Relaxed crystal structures

Ba2Be3O5 (P321), relaxed in r2SCAN:
{"group": "P321", "cell": {"a": 4.632, "c": 7.379}, "sites": [["Ba", "2d", "1/3", "2/3", 0.6853], ["Be", "1a", 0, 0, 0], ["Be", "2d", "1/3", "2/3", 0.0886], ["O", "3e", 0.3332, 0, 0], ["O", "2d", "1/3", "2/3", 0.31]]}

Li2BaO2 (P-3m1), relaxed in r2SCAN:
{"group": "P-3m1", "cell": {"a": 3.67, "c": 5.914}, "sites": [["Ba", "1a", 0, 0, 0], ["Li", "2d", "1/3", "2/3", 0.5967], ["O", "2d", "1/3", "2/3", 0.28]]}

Ba2Be3O5 (P-421m), relaxed in r2SCAN:
{"group": "P-42_1m", "cell": {"a": 7.112, "c": 5.792}, "sites": [["Ba", "4e", 0.2157, 0.7157, 0.7289], ["Be", "2a", 0, 0, 0], ["Be", "4e", 0.1318, 0.6318, 0.2326], ["O", "2c", 0, 0.5, 0.3843], ["O", "8f", 0.3244, 0.5634, 0.1634]]}

Ca2Be3O5 (P-421m), relaxed in r2SCAN:
{"group": "P-42_1m", "cell": {"a": 6.955, "c": 4.615}, "sites": [["Ca", "4e", 0.3092, 0.8092, 0.4691], ["Be", "2a", 0, 0, 0], ["Be", "4e", 0.1184, 0.6184, 0.0522], ["O", "2c", 0, 0.5, -0.1835], ["O", "8f", 0.2993, 0.5323, 0.1964]]}

Ba2Be3O5 (P-3c1), relaxed in r2SCAN:
{"group": "P-3c1", "cell": {"a": 4.632, "c": 14.757}, "sites": [["Ba", "4d", "1/3", "2/3", 0.0927], ["Be", "2a", 0, 0, 0.25], ["Be", "4d", "1/3", "2/3", 0.2943], ["O", "6f", 0.3333, 0, 0.25], ["O", "4d", "1/3", "2/3", 0.405]]}
